Relaxed structures: Pnma SnSe(100) on P3221 SiO2(10-10)

6 cells of SnSe(100) on 4 of SiO2(10-10), with [012] along [1-210]; the film is strained by −3.4% and −4.5% in the plane and +2.1% along its normal. The learned potential PET-MAD placed the film on the substrate, for up to three pairs of terminations. DFT then relaxed up to 6 Å on each side of the interface, with the rest of the substrate held and the rest of the film rigid, and the same atoms of each slab alone.

The strained slab of Pnma SnSe(100) alone (48 Se and 48 Sn atoms), relaxed in r2SCAN+rVV10:
96
Lattice="-9.748 0 0 -4.874 -10.7655 0 0 0 34.56" pbc="T T F"
Sn -7.154 -10.446 6.945
Sn -11.216 -8.651 6.944
Sn -5.529 -6.86 6.946
Sn -9.592 -5.064 6.945
Sn -3.904 -3.268 6.946
Sn -7.965 -1.476 6.946
Se -4.609 -9.439 7.303
Se -8.671 -7.643 7.303
Se -2.985 -5.848 7.303
Se -7.046 -4.056 7.303
Se -1.358 -2.26 7.303
Se -5.421 -0.464 7.302
Se -7.448 -10.336 9.66
Se -11.508 -8.543 9.659
Se -5.822 -6.748 9.66
Se -9.884 -4.955 9.66
Se -4.198 -3.16 9.66
Se -8.26 -1.365 9.66
Sn -14.048 -9.553 10.026
Sn -8.361 -7.758 10.026
Sn -12.424 -5.965 10.026
Sn -6.737 -4.171 10.027
Sn -10.799 -2.377 10.026
Sn -5.113 -0.582 10.025
Sn -9.967 -9.211 12.786
Sn -4.28 -7.417 12.786
Sn -8.342 -5.623 12.786
Sn -2.656 -3.829 12.786
Sn -6.717 -2.034 12.786
Sn -1.031 -0.24 12.786
Se -12.471 -10.234 13.15
Se -6.785 -8.44 13.15
Se -10.847 -6.646 13.15
Se -5.16 -4.851 13.15
Se -9.222 -3.057 13.15
Se -3.536 -1.263 13.15
Se -9.63 -9.335 15.548
Se -3.944 -7.541 15.548
Se -8.005 -5.747 15.548
Se -2.319 -3.953 15.548
Se -6.381 -2.159 15.548
Se -0.694 -0.364 15.548
Sn -12.807 -10.104 15.912
Sn -7.121 -8.309 15.912
Sn -11.182 -6.515 15.912
Sn -5.496 -4.721 15.912
Sn -9.558 -2.927 15.912
Sn -3.872 -1.133 15.912
Sn -7.036 -10.486 18.647
Sn -11.098 -8.692 18.647
Sn -5.411 -6.898 18.647
Sn -9.473 -5.104 18.647
Sn -3.787 -3.309 18.647
Sn -7.848 -1.515 18.647
Se -4.533 -9.469 19.014
Se -8.595 -7.675 19.014
Se -2.909 -5.881 19.014
Se -6.97 -4.087 19.014
Se -1.284 -2.292 19.014
Se -5.346 -0.498 19.014
Se -7.378 -10.368 21.408
Se -11.44 -8.574 21.408
Se -5.754 -6.78 21.408
Se -9.815 -4.985 21.408
Se -4.129 -3.191 21.408
Se -8.191 -1.397 21.408
Sn -13.942 -9.595 21.777
Sn -8.255 -7.801 21.777
Sn -12.317 -6.006 21.777
Sn -6.631 -4.212 21.777
Sn -10.693 -2.418 21.777
Sn -5.006 -0.624 21.777
Sn -9.871 -9.245 24.556
Sn -4.185 -7.451 24.556
Sn -8.246 -5.657 24.556
Sn -2.56 -3.863 24.556
Sn -6.622 -2.068 24.556
Sn -0.935 -0.274 24.556
Se -12.402 -10.268 24.886
Se -6.715 -8.473 24.886
Se -10.777 -6.679 24.886
Se -5.09 -4.885 24.886
Se -9.152 -3.091 24.886
Se -3.466 -1.296 24.886
Se -9.552 -9.371 27.283
Se -3.866 -7.577 27.283
Se -7.928 -5.783 27.283
Se -2.241 -3.989 27.283
Se -6.303 -2.194 27.283
Se -0.617 -0.4 27.283
Sn -12.688 -10.153 27.617
Sn -7.002 -8.359 27.617
Sn -11.063 -6.565 27.617
Sn -5.377 -4.771 27.617
Sn -9.438 -2.976 27.617
Sn -3.752 -1.182 27.617

The interface (120 O, 48 Se, 60 Si and 48 Sn atoms), relaxed in r2SCAN+rVV10:
276
Lattice="-9.748 0 0 -4.874 -10.7655 0 0 0 57.6" pbc="T T F"
O -8.764 -6.82 7.275
O -3.89 -6.82 7.275
O -8.764 -1.437 7.275
O -3.89 -1.437 7.275
O -11.87 -10.005 7.513
O -6.995 -10.005 7.513
O -6.995 -4.622 7.513
O -2.122 -4.622 7.513
Si -8.28 -5.601 8.064
Si -3.406 -5.601 8.064
Si -8.28 -0.218 8.064
Si -3.406 -0.218 8.064
Si -10.784 -9.182 8.282
Si -5.91 -9.182 8.282
Si -10.784 -3.799 8.282
Si -5.91 -3.799 8.282
O -9.342 -9.734 8.37
O -4.468 -9.734 8.37
O -9.342 -4.351 8.37
O -4.468 -4.351 8.37
O -11.064 -7.964 9.226
O -6.19 -7.964 9.226
O -6.19 -2.581 9.226
O -1.316 -2.581 9.226
O -7.778 -5.902 9.628
O -2.904 -5.902 9.628
O -7.778 -0.52 9.628
O -2.904 -0.52 9.628
Si -11.986 -7.179 10.323
Si -7.112 -7.179 10.323
Si -7.112 -1.796 10.323
Si -2.238 -1.796 10.323
O -12.996 -8.296 10.898
O -8.122 -8.296 10.898
O -8.122 -2.913 10.898
O -3.248 -2.913 10.898
O -11.05 -6.605 11.51
O -6.176 -6.605 11.51
O -6.176 -1.223 11.51
O -1.302 -1.223 11.51
O -10.09 -9.585 12.033
O -5.216 -9.585 12.033
O -10.09 -4.202 12.033
O -5.216 -4.202 12.033
Si -13.493 -8.963 12.278
Si -8.619 -8.963 12.278
Si -8.619 -3.581 12.278
Si -3.745 -3.581 12.278
Si -11.053 -5.383 12.579
Si -6.179 -5.383 12.579
Si -6.179 0 12.579
Si -1.305 0 12.579
O -12.53 -10.161 12.805
O -7.656 -10.161 12.805
O -7.656 -4.779 12.805
O -2.782 -4.779 12.805
O -8.641 -7.781 13.373
O -3.767 -7.781 13.373
O -8.641 -2.398 13.373
O -3.767 -2.398 13.373
O -10.51 -5.987 13.971
O -5.636 -5.987 13.971
O -5.636 -0.604 13.971
O -0.762 -0.604 13.971
Si -9.575 -7.177 14.539
Si -4.701 -7.177 14.539
Si -9.575 -1.794 14.539
Si -4.701 -1.794 14.539
O -10.51 -8.367 15.107
O -5.636 -8.367 15.107
O -10.51 -2.984 15.107
O -5.636 -2.984 15.107
O -8.641 -6.573 15.705
O -3.767 -6.573 15.705
O -8.641 -1.19 15.705
O -3.767 -1.19 15.705
O -12.53 -9.575 16.274
O -7.656 -9.575 16.274
O -7.656 -4.193 16.274
O -2.782 -4.193 16.274
Si -11.053 -8.971 16.5
Si -6.179 -8.971 16.5
Si -11.053 -3.588 16.5
Si -6.179 -3.588 16.5
Si -8.616 -5.383 16.8
Si -3.742 -5.383 16.8
Si -8.616 0 16.8
Si -3.742 0 16.8
O -10.093 -10.161 17.026
O -5.219 -10.161 17.026
O -10.093 -4.779 17.026
O -5.219 -4.779 17.026
O -11.078 -7.781 17.594
O -6.204 -7.781 17.594
O -6.204 -2.398 17.594
O -1.33 -2.398 17.594
O -8.073 -5.987 18.192
O -3.199 -5.987 18.192
O -8.073 -0.604 18.192
O -3.199 -0.604 18.192
Si -12.012 -7.177 18.76
Si -7.138 -7.177 18.76
Si -7.138 -1.794 18.76
Si -2.264 -1.794 18.76
O -12.947 -8.367 19.328
O -8.073 -8.367 19.328
O -8.073 -2.984 19.328
O -3.199 -2.984 19.328
O -11.078 -6.573 19.927
O -6.204 -6.573 19.927
O -6.204 -1.19 19.927
O -1.33 -1.19 19.927
O -10.093 -9.575 20.495
O -5.219 -9.575 20.495
O -10.093 -4.193 20.495
O -5.219 -4.193 20.495
Si -13.49 -8.971 20.721
Si -8.616 -8.971 20.721
Si -8.616 -3.588 20.721
Si -3.742 -3.588 20.721
Si -11.053 -5.383 21.021
Si -6.179 -5.383 21.021
Si -6.179 0 21.021
Si -1.305 0 21.021
O -12.53 -10.161 21.247
O -7.656 -10.161 21.247
O -7.656 -4.779 21.247
O -2.782 -4.779 21.247
O -8.641 -7.781 21.815
O -3.767 -7.781 21.815
O -8.641 -2.398 21.815
O -3.767 -2.398 21.815
O -10.51 -5.983 22.413
O -5.636 -5.985 22.411
O -5.62 -0.594 22.414
O -0.754 -0.606 22.408
Si -4.738 -7.205 22.974
Si -9.546 -7.147 22.99
Si -9.588 -1.811 22.983
Si -4.71 -1.809 22.973
O -5.715 -8.397 23.467
O -5.643 -3.014 23.498
O -10.456 -8.333 23.597
O -10.565 -2.958 23.573
O -8.598 -6.488 24.118
O -3.858 -6.63 24.201
O -8.634 -1.257 24.152
O -3.8 -1.29 24.195
O -12.54 -9.643 24.486
O -7.747 -9.685 24.634
O -2.781 -4.279 24.68
O -7.669 -4.051 24.681
Si -6.28 -9.05 24.831
Si -11.097 -9.033 24.891
Si -6.168 -3.52 24.933
Si -11.092 -3.601 24.955
Si -13.528 -10.741 25.141
Si -8.583 -5.275 25.197
O -5.32 -10.275 25.275
Si -3.784 -5.401 25.253
Si -3.81 -0.072 25.261
O -10.169 -10.236 25.442
O -10.081 -4.75 25.458
O -5.243 -4.741 25.478
O -6.436 -7.872 25.924
O -6.14 -2.242 25.955
O -11.291 -7.93 26.06
O -1.463 -2.466 26.118
O -7.944 -5.803 26.574
O -8.088 -0.503 26.577
O -3.213 -6.041 26.66
O -3.302 -0.68 26.685
O -4.059 -8.569 26.755
Si -12.565 -7.618 27.002
Si -7.452 -7.281 27.029
Si -7.14 -1.698 27.117
Si -2.646 -2.088 27.175
O -8.693 -8.223 27.356
O -3.64 -3.295 27.434
O -7.881 -2.916 27.782
Sn -4.955 -9.284 28.519
Sn -3.9 -4.857 28.86
Se -6.377 -6.925 29.021
Se -12.204 -8.146 29.224
Sn -9.244 -7.59 29.322
Sn -6.002 -0.419 29.364
Sn -7.99 -3.938 29.622
Sn -1.675 -2.006 29.646
Se -11.007 -4.571 29.837
Se -8.508 -10.144 29.894
Se -5.381 -2.877 30.192
Se -9.026 -1.25 30.17
Se -6.539 -0.024 32.04
Se -5.664 -9.102 32.18
Se -2.396 -1.903 32.201
Se -4.074 -5.639 32.31
Se -9.727 -7.313 32.492
Sn -8.139 -10.086 32.658
Sn -10.616 -4.767 32.711
Se -8.069 -3.803 32.725
Sn -4.881 -3.106 32.843
Sn -8.901 -1.216 32.878
Sn -12.097 -8.308 33.053
Sn -6.324 -6.746 33.152
Sn -14.005 -9.764 35.54
Sn -8.318 -7.97 35.54
Sn -12.38 -6.176 35.54
Sn -6.694 -4.381 35.54
Sn -10.755 -2.587 35.54
Sn -5.069 -0.793 35.54
Se -10.823 -8.992 35.904
Se -5.137 -7.198 35.904
Se -9.198 -5.404 35.904
Se -3.512 -3.61 35.904
Se -7.574 -1.815 35.904
Se -1.887 -0.021 35.904
Se -13.668 -9.888 38.302
Se -7.982 -8.094 38.302
Se -12.043 -6.3 38.302
Se -6.357 -4.505 38.302
Se -10.419 -2.711 38.302
Se -4.732 -0.917 38.302
Sn -7.097 -10.656 38.666
Sn -11.159 -8.862 38.666
Sn -5.472 -7.068 38.666
Sn -9.534 -5.274 38.666
Sn -3.848 -3.479 38.666
Sn -7.91 -1.685 38.666
Sn -5.388 -9.245 41.401
Sn -9.449 -7.451 41.401
Sn -3.763 -5.656 41.401
Sn -7.825 -3.862 41.401
Sn -2.138 -2.068 41.401
Sn -6.2 -0.274 41.401
Se -8.571 -10.022 41.768
Se -12.633 -8.228 41.768
Se -6.947 -6.433 41.768
Se -11.008 -4.639 41.768
Se -5.322 -2.845 41.768
Se -9.384 -1.051 41.768
Se -5.73 -9.127 44.162
Se -9.792 -7.332 44.162
Se -4.105 -5.538 44.162
Se -8.167 -3.744 44.162
Se -2.481 -1.95 44.162
Se -6.542 -0.155 44.162
Sn -8.232 -10.148 44.531
Sn -12.293 -8.353 44.531
Sn -6.607 -6.559 44.531
Sn -10.669 -4.765 44.531
Sn -4.983 -2.971 44.531
Sn -9.044 -1.176 44.531
Sn -13.909 -9.798 47.31
Sn -8.223 -8.004 47.31
Sn -12.284 -6.21 47.31
Sn -6.598 -4.415 47.31
Sn -10.66 -2.621 47.31
Sn -4.973 -0.827 47.31
Se -10.753 -9.026 47.64
Se -5.067 -7.232 47.64
Se -9.129 -5.438 47.64
Se -3.442 -3.643 47.64
Se -7.504 -1.849 47.64
Se -1.817 -0.055 47.64
Se -13.59 -9.924 50.037
Se -7.904 -8.13 50.037
Se -11.966 -6.336 50.037
Se -6.279 -4.541 50.037
Se -10.341 -2.747 50.037
Se -4.655 -0.953 50.037
Sn -6.978 -10.706 50.371
Sn -11.04 -8.912 50.371
Sn -5.353 -7.117 50.371
Sn -9.415 -5.323 50.371
Sn -3.728 -3.529 50.371
Sn -7.79 -1.735 50.371
